Relaxed structures from a DFT study of these cases:
- a regular Si-Si bond with added H near the interface of Si4O5N2 on Si(001)
- a regular Si-Si bond near the interface of Si4O5N2 on Si(001)

They can include metastable forms and reference structures, such as a clean host or a free molecule. Learned potentials proposed many of the starting structures, and made any amorphous part.

A periodic cell (H7N22O54Si154, net moment 1 μB), relaxed in r2SCAN:
237
Lattice="11.5491 0 0 0 11.5491 0 -0.5436 -0.5228 28.8671" pbc="T T T"
O 10.912 7.289 0.157
O 3.305 11.325 0.325
O 0.397 11.351 0.301
Si 10.302 11.415 0.5
Si 9.3 3.842 0.573
O 5.156 6.022 0.594
Si 4.947 11.248 0.63
Si 2.201 3.559 0.658
Si 4.573 7.53 0.655
Si 5.202 3.283 0.828
Si 9.468 7.442 0.999
Si 2.272 7.586 1.011
Si 1.847 11.351 1.121
Si 9.56 1.786 1.811
O 5.547 8.067 1.848
Si 5.473 5.234 2.04
Si 1.79 5.525 2.019
Si 9.55 9.575 1.956
Si 5.485 1.455 2.136
Si 1.837 1.826 2.234
Si 9.374 5.515 2.229
Si 5.529 9.66 2.292
Si 1.816 9.421 2.376
Si 7.582 1.719 3.264
Si 11.35 1.856 3.412
Si 7.388 5.604 3.419
Si 11.401 5.555 3.424
Si 7.614 9.65 3.388
Si 3.644 5.557 3.502
Si 11.335 9.452 3.51
Si 3.695 1.723 3.632
Si 3.683 9.564 3.741
Si 7.492 3.649 4.735
Si 7.493 7.608 4.703
Si 7.578 -0.069 4.817
Si 11.351 7.495 4.806
Si 11.355 11.444 4.783
Si 3.692 3.686 4.915
Si 11.373 3.702 4.858
Si 3.691 7.509 4.87
Si 3.635 11.446 5.053
Si 9.404 7.527 6.129
Si 9.469 -0.111 6.195
Si 1.738 3.682 6.237
Si 5.638 3.674 6.215
Si 9.409 3.701 6.162
Si 1.728 7.53 6.183
Si 5.632 7.552 6.177
Si 5.653 11.424 6.22
Si 1.659 11.432 6.254
Si 9.412 5.632 7.54
Si 1.699 9.469 7.532
Si 5.607 9.474 7.543
Si 9.437 9.466 7.506
Si 1.714 1.78 7.612
Si 5.618 1.768 7.589
Si 9.445 1.794 7.568
Si 1.736 5.629 7.578
Si 5.641 5.629 7.553
Si 3.672 1.754 8.916
Si 7.527 1.766 8.94
Si 3.689 5.636 8.916
Si 7.527 5.639 8.95
Si 11.345 5.635 8.928
Si 3.641 9.491 8.863
Si 7.526 9.469 8.899
Si 11.348 9.477 8.902
Si 11.353 1.78 8.957
Si -0.187 -0.166 10.303
Si 3.652 -0.172 10.27
Si 7.518 -0.174 10.283
Si -0.186 3.698 10.292
Si 3.677 3.679 10.256
Si 7.512 3.695 10.273
Si -0.186 7.586 10.283
Si 3.65 7.599 10.257
Si 7.512 7.579 10.303
Si 5.573 -0.179 11.625
Si 1.762 3.66 11.629
Si 5.588 3.695 11.627
Si 9.426 3.657 11.616
Si 5.555 7.646 11.638
Si 9.452 7.615 11.646
Si 1.755 -0.173 11.671
Si 9.431 -0.166 11.657
Si 1.74 7.568 11.662
Si 9.461 5.619 12.859
Si 5.479 5.68 12.895
Si 5.594 1.737 12.961
Si 9.406 1.749 13.016
Si 1.748 1.752 13.039
Si 1.744 5.588 12.959
Si 1.794 9.476 13.084
Si 5.607 9.537 13.11
Si 9.438 9.515 13.089
Si 7.485 5.776 14.047
Si -0.208 5.455 14.251
Si -0.219 1.667 14.373
Si 7.47 1.719 14.378
Si 3.723 1.786 14.359
Si 3.618 5.637 14.386
Si -0.157 9.466 14.416
Si 3.708 9.494 14.526
Si 7.54 9.628 14.527
Si 7.283 3.856 15.278
Si -0.166 7.396 15.51
Si 7.498 7.544 15.6
Si 3.726 -0.056 15.822
Si 11.212 3.542 15.752
Si 3.595 3.687 15.752
Si -0.156 -0.184 15.851
Si 3.729 7.519 15.866
Si 7.617 -0.011 16.07
Si 9.027 3.849 16.729
Si 5.584 4.425 16.818
Si 9.461 7.083 16.775
Si 1.657 7.191 16.929
Si 1.768 0.427 17.034
Si 5.748 6.789 16.961
Si 1.672 2.868 17.059
Si 5.569 -0.022 17.322
H 0.113 2.639 17.416
N 9.266 5.416 17.392
Si 9.681 -0.031 17.505
H 1.714 5.813 17.492
O 8.295 2.752 17.779
O 1.307 8.251 18.135
O 5.339 10.125 18.21
O 6.044 3.958 18.36
N 9.76 7.613 18.419
O 9.478 10.211 18.446
N 5.648 1.353 18.456
O 2.1 3.508 18.534
O 6.267 6.973 18.513
O 10.205 1.097 18.609
Si 6.902 2.601 18.624
Si 9.672 5.98 18.934
Si 1.836 0.023 19.384
O 11.095 5.399 19.438
Si 9.39 8.926 19.424
N 3.554 -0.079 19.63
O 3.387 8.701 19.593
Si 4.413 9.961 19.562
Si 1.762 8.496 19.66
Si 4.549 1.328 19.832
Si 7.124 7.06 19.891
N 1.022 1.503 20.047
N 7.8 8.659 20.019
Si 10.844 1.338 20.101
O 7.413 2.324 20.125
Si 1.946 3.023 20.083
N 8.463 5.907 20.12
N 1.167 10.093 20.089
O 1.3 7.148 20.538
N 3.494 2.513 20.652
O 7.577 -0.301 20.808
Si 0.434 5.727 20.758
O 10.38 9.048 20.758
O 5.415 9.717 20.808
O 10.136 2.545 20.922
O 1.364 4.352 20.914
H 6.131 6.841 20.943
O 10.554 0.028 20.999
Si 7.019 9.748 21.069
Si 7.066 1.182 21.249
Si -0.126 10.236 21.214
N 5.39 1.145 21.373
Si 9.014 5.656 21.726
N 10.759 5.884 22.005
H 2.956 0.469 22.135
Si 3.906 1.583 22.122
Si 9.246 2.696 22.292
O 8.615 4.179 22.255
O 8.003 1.659 22.476
O 8.109 6.719 22.547
O 7.314 9.283 22.607
O 0.525 10.37 22.703
Si 7.232 7.828 23.319
O 5.645 7.435 23.37
O 10.178 2.466 23.582
O 3.961 2.04 23.686
H 1.284 4.759 23.719
Si 10.969 6.175 23.7
O 10.81 7.76 24.055
Si 1.005 10.895 24.188
H 7.071 4.396 24.316
N 0.864 5.47 24.303
O 3.229 8.096 24.343
O 2.513 -0.068 24.398
O 9.656 5.551 24.446
O 0.056 0.566 24.646
Si 4.71 7.515 24.69
Si 3.583 1.032 24.947
N 7.84 7.754 24.92
Si 10.483 1.677 24.954
N 0.88 9.488 25.147
N 7.113 4.954 25.158
Si 8.389 6.088 25.31
Si 10.906 8.757 25.339
O 4.915 0.258 25.442
O 4.603 6.025 25.367
O 9.791 9.921 25.428
O 9.201 0.927 25.602
Si 2.2 8.504 25.554
N 5.382 8.617 25.828
O 10.992 2.79 25.995
Si 1.351 5.55 25.961
Si 7.063 8.83 26.039
N 7.275 10.552 26.03
O 3.031 1.943 26.163
Si 5.737 5.142 26.159
O 1.816 7.076 26.221
Si 8.902 11.019 26.242
O 2.479 4.468 26.387
Si 5.938 -0.086 26.669
O 10.875 7.91 26.711
O 2.965 9.379 26.666
N 5.101 3.671 26.791
N 8.87 6.148 26.938
Si 3.405 3.291 27.021
N 0.01 5.258 27.007
Si 4.46 9.098 27.181
O 6.494 1.296 27.311
Si -0.39 3.622 27.36
O 6.294 6.031 27.41
Si 10.458 6.508 27.42
O 7.461 8.376 27.554
O 9.231 11.014 27.834
Si 6.084 2.755 27.928
Si 7.628 6.788 27.943
N 5.108 10.532 27.894
O 0.732 2.832 28.201
O 4.383 7.883 28.226
O 9.905 3.612 28.347
O 7.443 3.447 28.467
H 1.207 7.311 28.524
N 3.196 2.997 28.737

A periodic cell (H7N22O54Si154, net moment 1 μB), relaxed in r2SCAN:
237
Lattice="11.5491 0 0 0 11.5491 0 -0.5436 -0.5228 28.8671" pbc="T T T"
O 10.907 7.302 0.164
O 3.3 11.333 0.317
O 0.391 11.358 0.293
Si 10.296 11.424 0.492
Si 2.195 3.563 0.645
Si 9.293 3.851 0.575
O 5.146 6.031 0.588
Si 4.566 7.541 0.65
Si 4.942 11.256 0.622
Si 5.2 3.291 0.824
Si 9.461 7.455 1.002
Si 2.265 7.599 1.005
Si 1.842 11.359 1.113
Si 9.553 1.794 1.807
O 5.543 8.078 1.84
Si 5.465 5.245 2.035
Si 1.782 5.535 2.006
Si 9.543 9.588 1.954
Si 5.481 1.462 2.13
Si 1.83 1.835 2.224
Si 9.364 5.526 2.229
Si 5.525 9.67 2.285
Si 1.811 9.432 2.372
Si 7.576 1.73 3.259
Si 11.346 1.868 3.404
Si 7.378 5.618 3.416
Si 11.396 5.57 3.416
Si 7.608 9.664 3.385
Si 3.635 5.571 3.493
Si 11.331 9.466 3.506
Si 3.689 1.734 3.622
Si 3.679 9.578 3.736
Si 7.486 3.661 4.727
Si 7.488 7.622 4.701
Si 7.573 -0.054 4.815
Si 11.371 3.716 4.846
Si 11.347 7.509 4.802
Si 11.354 11.459 4.777
Si 3.685 3.699 4.901
Si 3.686 7.522 4.864
Si 3.632 -0.088 5.047
Si 9.408 3.717 6.149
Si 9.399 7.544 6.127
Si 1.657 -0.099 6.249
Si 5.648 -0.107 6.219
Si 9.468 -0.092 6.188
Si 1.735 3.698 6.226
Si 5.628 3.69 6.2
Si 1.724 7.546 6.178
Si 5.627 7.568 6.175
Si 5.636 5.639 7.542
Si 9.411 5.641 7.531
Si 1.698 9.488 7.527
Si 5.605 9.492 7.541
Si 9.436 9.489 7.499
Si 1.712 1.8 7.604
Si 5.611 1.793 7.581
Si 9.447 1.815 7.558
Si 1.734 5.641 7.57
Si 3.667 1.777 8.913
Si 7.525 1.801 8.922
Si 3.686 5.648 8.909
Si 7.523 5.643 8.935
Si 11.345 5.647 8.92
Si 3.638 9.51 8.862
Si 7.528 9.498 8.894
Si 11.347 9.499 8.896
Si 11.354 1.803 8.951
Si 3.649 7.611 10.247
Si -0.187 -0.141 10.296
Si 3.649 -0.148 10.267
Si 7.508 -0.127 10.265
Si -0.183 3.717 10.295
Si 3.674 3.698 10.261
Si 7.515 3.711 10.282
Si -0.184 7.602 10.267
Si 7.521 7.587 10.268
Si 5.571 -0.127 11.62
Si 9.419 -0.118 11.631
Si 1.762 3.68 11.641
Si 5.586 3.714 11.634
Si 9.434 3.679 11.628
Si 9.45 7.616 11.62
Si 5.574 7.671 11.599
Si 1.753 -0.152 11.669
Si 1.737 7.58 11.651
Si 9.497 5.643 12.876
Si 5.514 5.721 12.867
Si 5.561 1.77 13
Si 9.419 1.771 13.033
Si 1.75 5.611 12.972
Si 9.397 9.54 13.01
Si 1.736 1.767 13.051
Si 1.791 9.487 13.067
Si 5.628 9.562 13.057
Si 7.508 5.793 14.042
Si -0.186 5.457 14.304
Si 3.664 5.699 14.347
Si -0.221 9.469 14.314
Si -0.212 1.689 14.409
Si 7.468 1.741 14.38
Si 3.676 1.807 14.418
Si 3.747 9.505 14.468
Si 7.541 9.644 14.499
Si 7.314 3.878 15.288
Si -0.19 7.461 15.486
Si 7.513 7.566 15.588
Si 3.624 3.783 15.731
Si -0.205 -0.245 15.792
Si 3.728 -0.096 15.812
Si 11.247 3.556 15.817
Si 3.776 7.563 15.846
Si 7.609 -0.004 16.056
Si 9.051 3.866 16.749
Si 1.662 8.054 16.729
Si 5.61 4.454 16.81
Si 9.465 7.109 16.783
Si 1.73 0.079 17.032
Si 1.686 4.085 17.047
Si 5.776 6.812 16.959
H 1.699 1.586 17.064
H 1.568 5.563 17.207
Si 5.569 -0.039 17.314
N 9.299 5.439 17.401
Si 9.675 -0.041 17.476
O 8.293 2.768 17.785
O 5.354 10.105 18.208
O 1.289 7.904 18.309
N 5.644 1.341 18.444
O 6.031 3.954 18.354
N 9.768 7.636 18.422
O 10.244 1.114 18.535
O 6.29 6.978 18.512
O 9.476 10.232 18.465
Si 6.893 2.599 18.616
O 2.011 3.526 18.551
Si 9.711 6.004 18.944
Si 1.836 -0.082 19.397
Si 9.387 8.936 19.432
O 11.135 5.432 19.46
N 3.558 -0.115 19.621
O 3.406 8.661 19.577
Si 4.426 9.931 19.556
Si 4.539 1.304 19.814
Si 1.8 8.383 19.762
Si 7.144 7.054 19.892
Si 10.853 1.302 20.047
N 1.033 1.435 20.001
N 7.8 8.658 20.021
O 7.403 2.315 20.117
Si 1.92 2.975 20.067
N 8.491 5.914 20.121
N 1.197 9.992 20.148
N 3.48 2.488 20.618
O 1.364 7.081 20.709
O 7.565 -0.312 20.804
Si 0.447 5.679 20.817
O 10.369 9.015 20.776
O 5.413 9.695 20.814
O 10.556 -0.022 20.918
O 10.147 2.497 20.895
H 6.148 6.82 20.938
O 1.324 4.268 20.957
Si 7.016 9.738 21.074
Si 7.057 1.173 21.241
Si -0.13 10.198 21.223
N 5.38 1.136 21.36
Si 9.015 5.637 21.73
N 10.751 5.854 22.031
H 2.941 0.461 22.121
Si 3.893 1.575 22.102
O 8.622 4.149 22.229
Si 9.258 2.667 22.266
O 8.008 1.64 22.461
O 8.1 6.691 22.556
O 7.317 9.268 22.609
O 0.479 10.401 22.72
Si 7.23 7.811 23.32
O 5.64 7.427 23.367
O 10.189 2.444 23.559
O 3.948 2.038 23.664
H 1.251 4.718 23.75
Si 10.961 6.159 23.719
O 10.804 7.747 24.067
Si 0.992 10.906 24.2
H 7.072 4.382 24.332
N 0.861 5.462 24.314
O 3.224 8.097 24.338
O 2.506 -0.067 24.39
O 9.647 5.536 24.461
O 0.062 0.578 24.689
Si 4.704 7.515 24.686
Si 3.577 1.037 24.934
N 7.836 7.748 24.922
Si 10.474 1.685 24.954
N 0.873 9.488 25.144
N 7.107 4.953 25.165
Si 8.383 6.084 25.32
Si 10.899 8.757 25.341
O 4.911 0.266 25.43
O 4.596 6.029 25.369
O 9.786 9.923 25.421
Si 2.196 8.509 25.548
O 9.189 0.931 25.589
N 5.377 8.62 25.82
O 10.956 2.815 25.99
Si 1.349 5.555 25.969
Si 7.058 8.832 26.034
N 7.269 10.554 26.021
O 3.027 1.952 26.148
Si 5.729 5.147 26.162
O 1.809 7.083 26.219
Si 8.895 11.022 26.233
O 2.478 4.475 26.395
Si 5.932 -0.08 26.659
O 10.868 7.92 26.719
O 2.961 9.387 26.657
N 5.096 3.674 26.79
N 8.866 6.152 26.947
Si 3.402 3.293 27.017
N 0.007 5.268 27.016
Si 4.455 9.105 27.173
O 6.489 1.3 27.304
Si -0.399 3.632 27.361
O 6.288 6.037 27.412
Si 10.453 6.517 27.428
O 7.454 8.383 27.551
O 9.225 11.022 27.825
Si 6.083 2.758 27.924
Si 7.62 6.797 27.947
N 5.102 10.54 27.885
O 0.733 2.833 28.182
O 4.376 7.891 28.218
O 9.911 3.624 28.366
O 7.444 3.45 28.456
H 1.202 7.331 28.519
N 3.194 2.996 28.732

A periodic cell (H7N22O54Si154, charge +1), relaxed in r2SCAN:
237
Lattice="11.5491 0 0 0 11.5491 0 -0.5436 -0.5228 28.8671" pbc="T T T"
O 10.911 7.296 0.167
O 3.306 11.326 0.322
O 0.397 11.352 0.297
Si 10.303 11.421 0.498
Si 9.298 3.847 0.574
O 5.153 6.025 0.591
Si 4.947 11.254 0.627
Si 2.196 3.558 0.653
Si 4.574 7.536 0.652
Si 5.198 3.284 0.829
Si 9.466 7.45 1.008
Si 2.273 7.589 1.012
Si 1.847 11.353 1.118
Si 9.56 1.79 1.811
O 5.554 8.073 1.839
Si 5.471 5.238 2.038
Si 1.79 5.527 2.019
Si 9.549 9.584 1.96
Si 5.485 1.458 2.137
Si 1.836 1.828 2.231
Si 9.374 5.519 2.232
Si 5.532 9.664 2.287
Si 1.816 9.424 2.376
Si 7.582 1.722 3.264
Si 11.351 1.861 3.41
Si 7.386 5.607 3.42
Si 11.401 5.561 3.427
Si 7.614 9.656 3.39
Si 3.645 5.562 3.503
Si 11.336 9.458 3.512
Si 3.695 1.726 3.63
Si 3.685 9.568 3.738
Si 7.492 3.651 4.735
Si 7.493 7.613 4.705
Si 7.578 -0.063 4.82
Si 11.351 7.502 4.811
Si 11.359 11.451 4.783
Si 3.694 3.688 4.914
Si 11.374 3.705 4.858
Si 3.693 7.515 4.872
Si 3.636 11.45 5.051
Si 9.402 7.535 6.135
Si 9.473 -0.103 6.194
Si 1.741 3.685 6.236
Si 5.638 3.674 6.215
Si 9.409 3.703 6.162
Si 1.73 7.537 6.185
Si 5.634 7.559 6.184
Si 5.652 11.43 6.222
Si 1.662 -0.11 6.254
Si 9.412 5.633 7.539
Si 1.703 9.478 7.535
Si 9.438 9.481 7.509
Si 1.718 1.785 7.614
Si 5.619 1.77 7.594
Si 9.447 1.797 7.572
Si 1.739 5.632 7.576
Si 5.642 5.63 7.55
Si 5.61 9.485 7.552
Si 3.674 1.759 8.925
Si 7.528 1.765 8.945
Si 3.692 5.637 8.914
Si 7.526 5.634 8.947
Si 11.348 5.636 8.922
Si 3.642 9.501 8.871
Si 7.531 9.494 8.909
Si 11.351 9.489 8.902
Si 11.358 1.785 8.959
Si -0.182 -0.157 10.31
Si 3.651 -0.163 10.286
Si 7.516 -0.156 10.32
Si -0.183 3.703 10.293
Si 3.679 3.685 10.264
Si 7.512 3.689 10.278
Si -0.18 7.59 10.269
Si 3.654 7.601 10.253
Si 7.523 7.586 10.278
Si 9.428 3.65 11.616
Si 1.762 3.664 11.635
Si 5.591 3.696 11.638
Si 9.456 7.611 11.624
Si 5.576 7.667 11.61
Si 1.753 -0.165 11.688
Si 5.557 -0.153 11.665
Si 9.448 -0.149 11.681
Si 1.74 7.564 11.652
Si 9.47 5.62 12.84
Si 5.525 5.71 12.86
Si 5.555 1.765 13.021
Si 1.751 5.593 12.962
Si 1.736 1.763 13.06
Si 9.435 1.767 13.055
Si 1.797 9.465 13.077
Si 5.606 9.528 13.112
Si 9.44 9.496 13.069
Si 7.511 5.782 14.051
Si -0.223 5.426 14.244
Si 3.679 5.681 14.324
Si -0.196 1.713 14.443
Si 7.476 1.731 14.383
Si 3.662 1.817 14.436
Si -0.162 9.43 14.393
Si 3.703 9.47 14.529
Si 7.552 9.64 14.512
Si 7.312 3.865 15.291
Si -0.118 7.362 15.508
Si 7.486 7.57 15.601
Si -0.189 -0.234 15.811
Si 3.727 -0.093 15.817
Si -0.273 3.614 15.846
Si 3.599 3.807 15.753
Si 3.716 7.492 15.888
Si 7.617 -0.009 16.06
Si 9.05 3.851 16.748
Si 9.464 7.041 16.7
Si 5.607 4.435 16.811
Si 1.675 6.869 16.94
Si 1.741 0.169 17.031
Si 5.749 6.786 16.962
H 1.716 1.667 17.063
Si 1.697 4.358 17.081
Si 5.576 -0.04 17.302
N 9.269 5.443 17.43
Si 9.678 -0.042 17.475
O 8.304 2.765 17.795
O 5.367 10.099 18.19
O 1.264 7.84 18.254
H 10.963 7.826 18.337
N 5.647 1.334 18.433
O 6.039 3.949 18.359
N 9.948 7.646 18.449
O 10.234 1.104 18.542
O 6.271 6.95 18.519
O 9.505 10.203 18.457
Si 6.894 2.59 18.614
O 1.977 3.704 18.569
Si 9.727 5.936 18.966
Si 1.844 -0.068 19.365
O 11.166 5.423 19.463
O 3.401 8.644 19.495
Si 9.373 8.979 19.489
Si 4.422 9.918 19.521
N 3.561 -0.127 19.611
Si 1.805 8.364 19.704
Si 4.543 1.298 19.801
Si 7.117 7.024 19.895
Si 10.87 1.315 20.041
N 1.048 1.47 19.959
Si 1.933 3.017 20.044
N 7.794 8.632 19.986
O 7.405 2.301 20.112
N 8.509 5.936 20.116
N 1.185 9.973 20.075
N 3.492 2.501 20.578
O 1.369 7.082 20.685
O 7.551 -0.332 20.776
Si 0.466 5.675 20.848
O 10.371 9.028 20.798
O 5.4 9.649 20.781
O 10.598 -0.017 20.91
O 10.154 2.5 20.89
O 1.334 4.27 20.995
H 6.139 6.795 20.953
Si 6.997 9.722 21.054
Si 7.054 1.159 21.232
Si -0.089 10.204 21.215
N 5.374 1.124 21.349
Si 9.022 5.643 21.748
N 10.755 5.866 22.033
H 2.911 0.499 22.095
Si 3.89 1.59 22.088
O 8.617 4.147 22.198
Si 9.257 2.664 22.261
O 8.017 1.621 22.444
O 8.089 6.7 22.534
O 7.317 9.254 22.576
O 0.549 10.391 22.691
Si 7.224 7.812 23.324
O 5.637 7.432 23.364
O 3.96 2.043 23.649
O 10.179 2.458 23.559
Si 10.965 6.165 23.733
H 1.171 4.642 23.794
O 10.816 7.749 24.075
Si 1.015 10.908 24.192
H 7.072 4.374 24.342
N 0.862 5.455 24.312
O 3.228 8.101 24.334
O 2.524 -0.059 24.38
O 9.63 5.541 24.434
O 0.062 0.578 24.636
Si 4.705 7.516 24.692
Si 3.592 1.047 24.93
Si 10.485 1.685 24.948
N 7.839 7.753 24.916
N 0.88 9.497 25.137
N 7.104 4.958 25.166
Si 8.381 6.086 25.323
O 4.924 0.277 25.427
O 4.598 6.031 25.371
Si 10.908 8.764 25.351
O 9.791 9.925 25.422
Si 2.201 8.512 25.546
O 9.205 0.931 25.591
N 5.381 8.623 25.822
O 10.989 2.81 25.977
Si 1.351 5.554 25.973
Si 7.061 8.837 26.037
N 7.275 10.558 26.021
O 3.031 1.962 26.136
Si 5.729 5.148 26.169
O 1.803 7.085 26.205
Si 8.902 11.025 26.24
O 2.479 4.477 26.399
Si 5.939 -0.075 26.663
O 10.877 7.923 26.724
O 2.965 9.386 26.656
N 5.099 3.676 26.796
N 8.873 6.158 26.942
Si 3.405 3.294 27.022
N 0.007 5.265 27.015
Si 4.458 9.105 27.177
O 6.498 1.304 27.307
Si -0.395 3.626 27.358
O 6.294 6.043 27.412
Si 10.46 6.518 27.432
O 7.463 8.385 27.55
O 9.232 11.021 27.829
Si 6.083 2.759 27.932
N 5.106 10.542 27.885
Si 7.627 6.798 27.95
O 0.728 2.832 28.193
O 4.378 7.889 28.219
O 9.896 3.608 28.337
O 7.437 3.457 28.474
H 1.209 7.312 28.525
N 3.192 2.99 28.734

A periodic cell (H7N22O54Si154, charge +1), relaxed in r2SCAN:
237
Lattice="11.5491 0 0 0 11.5491 0 -0.5436 -0.5228 28.8671" pbc="T T T"
O 10.91 7.299 0.172
O 3.304 11.327 0.32
O 0.396 11.353 0.295
Si 10.303 11.423 0.502
Si 9.294 3.846 0.565
O 5.15 6.026 0.585
Si 4.574 7.538 0.649
Si 4.946 11.259 0.624
Si 2.191 3.557 0.654
Si 5.188 3.283 0.824
Si 9.466 7.453 1.015
Si 2.274 7.588 1.01
Si 1.846 11.352 1.117
Si 9.561 1.793 1.81
O 5.56 8.074 1.831
Si 5.47 5.237 2.031
Si 1.792 5.526 2.018
Si 9.552 9.586 1.963
Si 5.486 1.459 2.135
Si 1.836 1.826 2.231
Si 9.38 5.515 2.227
Si 5.537 9.665 2.281
Si 1.818 9.423 2.373
Si 7.584 1.721 3.261
Si 11.352 1.859 3.41
Si 7.389 5.601 3.412
Si 11.405 5.558 3.425
Si 7.616 9.653 3.389
Si 3.649 5.56 3.5
Si 11.34 9.455 3.512
Si 3.696 1.724 3.628
Si 3.69 9.566 3.732
Si 7.497 3.648 4.731
Si 7.499 7.607 4.699
Si 7.583 -0.066 4.817
Si 11.356 7.497 4.809
Si 11.363 11.447 4.781
Si 3.7 3.686 4.91
Si 11.379 3.702 4.857
Si 3.699 7.512 4.867
Si 3.642 11.446 5.046
Si 9.407 7.529 6.132
Si 9.478 -0.109 6.191
Si 1.748 3.681 6.233
Si 5.644 3.671 6.211
Si 9.415 3.699 6.159
Si 1.737 7.532 6.181
Si 5.641 7.553 6.177
Si 1.669 11.434 6.25
Si 5.658 11.425 6.216
Si 5.65 5.625 7.546
Si 9.42 5.627 7.536
Si 1.711 9.473 7.53
Si 5.618 9.479 7.543
Si 9.445 9.474 7.506
Si 1.727 1.779 7.609
Si 5.627 1.766 7.589
Si 9.456 1.791 7.568
Si 1.747 5.627 7.573
Si 3.684 1.751 8.918
Si 7.537 1.758 8.94
Si 3.701 5.631 8.91
Si 7.534 5.628 8.944
Si 11.357 5.629 8.919
Si 3.652 9.493 8.863
Si 7.536 9.486 8.903
Si 11.36 9.482 8.898
Si 11.368 1.778 8.954
Si 3.665 7.594 10.247
Si -0.17 -0.164 10.305
Si 3.667 -0.172 10.277
Si 7.525 -0.164 10.312
Si -0.171 3.695 10.288
Si 3.69 3.676 10.256
Si 7.522 3.681 10.272
Si -0.169 7.584 10.266
Si 7.529 7.58 10.276
Si 9.44 3.644 11.61
Si 1.776 3.657 11.629
Si 5.601 3.683 11.63
Si 1.754 7.558 11.648
Si 9.464 7.61 11.617
Si 5.582 7.654 11.61
Si 1.772 -0.175 11.676
Si 5.571 -0.167 11.66
Si 9.458 -0.159 11.671
Si 9.477 5.619 12.826
Si 5.535 5.69 12.855
Si 1.757 1.751 13.047
Si 5.569 1.753 13.014
Si 9.442 1.756 13.042
Si 1.764 5.585 12.956
Si 1.812 9.46 13.071
Si 5.623 9.516 13.111
Si 9.454 9.494 13.068
Si 7.521 5.775 14.04
Si -0.215 5.453 14.226
Si 3.691 5.661 14.325
Si -0.179 1.693 14.412
Si 7.487 1.716 14.38
Si 3.679 1.797 14.434
Si -0.144 9.432 14.389
Si 3.718 9.456 14.522
Si 7.568 9.615 14.515
Si 7.33 3.856 15.278
Si -0.099 7.376 15.516
Si 7.55 7.54 15.601
Si -0.18 -0.231 15.81
Si 3.74 -0.111 15.82
Si -0.265 3.607 15.777
Si 3.638 3.779 15.766
Si 3.752 7.477 15.875
Si 7.628 -0.026 16.055
Si 9.077 3.833 16.725
Si 5.642 4.446 16.81
Si 9.527 7.082 16.766
Si 1.705 6.877 16.915
Si 1.753 0.178 17.029
Si 1.694 4.36 17.002
Si 5.792 6.798 16.954
H 1.755 1.68 17.076
Si 5.589 -0.051 17.306
N 9.346 5.399 17.415
Si 9.681 -0.056 17.474
O 8.322 2.753 17.778
O 5.372 10.107 18.219
O 1.362 7.756 18.277
N 5.655 1.342 18.42
O 6.067 3.954 18.356
N 9.786 7.61 18.44
O 10.235 1.1 18.541
O 6.289 6.965 18.521
O 9.491 10.208 18.46
Si 6.915 2.588 18.602
O 1.675 3.814 18.602
H 0.114 4.79 18.917
Si 9.612 6.008 18.941
Si 1.844 -0.069 19.361
Si 9.389 8.929 19.44
O 11.142 5.386 19.512
N 3.56 -0.109 19.618
O 3.416 8.661 19.557
Si 4.432 9.936 19.555
Si 1.814 8.367 19.697
Si 4.537 1.322 19.772
Si 7.114 7.066 19.909
Si 10.851 1.299 20.044
N 1.032 1.471 19.966
Si 1.887 3.019 20.04
N 7.8 8.655 20.031
O 7.42 2.308 20.104
N 1.182 9.973 20.058
N 8.47 5.903 20.151
N 3.473 2.546 20.515
O 1.365 7.093 20.726
O 7.543 -0.304 20.803
O 10.378 9.006 20.777
O 5.407 9.691 20.821
O 10.589 -0.026 20.919
O 10.146 2.498 20.892
O 1.317 4.281 21.034
Si 0.502 5.713 20.972
H 6.124 6.825 20.956
Si 7.011 9.743 21.083
Si 7.042 1.186 21.233
Si -0.102 10.183 21.196
N 5.357 1.186 21.328
Si 8.99 5.642 21.769
N 10.733 5.884 22.049
H 2.867 0.575 22.059
Si 3.871 1.64 22.059
O 8.622 4.146 22.233
Si 9.251 2.66 22.269
O 7.994 1.644 22.457
O 8.083 6.712 22.555
O 7.318 9.281 22.615
O 0.55 10.375 22.672
Si 7.219 7.831 23.339
O 5.635 7.44 23.37
O 3.95 2.066 23.629
O 10.185 2.451 23.557
Si 10.942 6.177 23.758
H 1.026 4.552 23.868
O 10.809 7.758 24.088
Si 1.016 10.905 24.167
O 2.525 -0.051 24.348
N 0.845 5.45 24.305
O 3.226 8.112 24.329
H 7.07 4.372 24.359
O 9.613 5.544 24.447
O 0.062 0.572 24.62
Si 4.701 7.527 24.694
Si 3.587 1.058 24.907
Si 10.494 1.681 24.947
N 7.832 7.761 24.932
N 0.878 9.505 25.131
N 7.093 4.967 25.175
Si 8.365 6.096 25.338
O 4.92 0.292 25.411
O 4.588 6.044 25.379
Si 10.907 8.778 25.363
O 9.788 9.934 25.431
Si 2.197 8.519 25.538
O 9.214 0.94 25.603
N 5.375 8.635 25.823
O 11.014 2.814 25.962
Si 1.34 5.556 25.971
Si 7.054 8.849 26.048
N 7.271 10.569 26.022
O 3.024 1.968 26.117
Si 5.717 5.159 26.176
O 1.79 7.088 26.183
Si 8.897 11.034 26.247
O 2.467 4.478 26.394
Si 5.929 -0.064 26.653
O 10.877 7.931 26.733
O 2.955 9.387 26.657
N 5.088 3.685 26.796
Si 3.396 3.295 27.015
N -0.001 5.267 27.016
N 8.867 6.17 26.953
Si 4.45 9.115 27.177
O 6.491 1.316 27.295
Si -0.399 3.625 27.352
O 6.289 6.053 27.416
Si 10.456 6.524 27.438
O 7.452 8.396 27.562
O 9.225 11.025 27.836
Si 6.073 2.764 27.931
N 5.096 10.555 27.877
Si 7.62 6.809 27.961
O 0.715 2.834 28.199
O 4.372 7.896 28.218
O 9.873 3.591 28.303
O 7.42 3.465 28.484
H 1.213 7.309 28.521
N 3.183 2.985 28.726
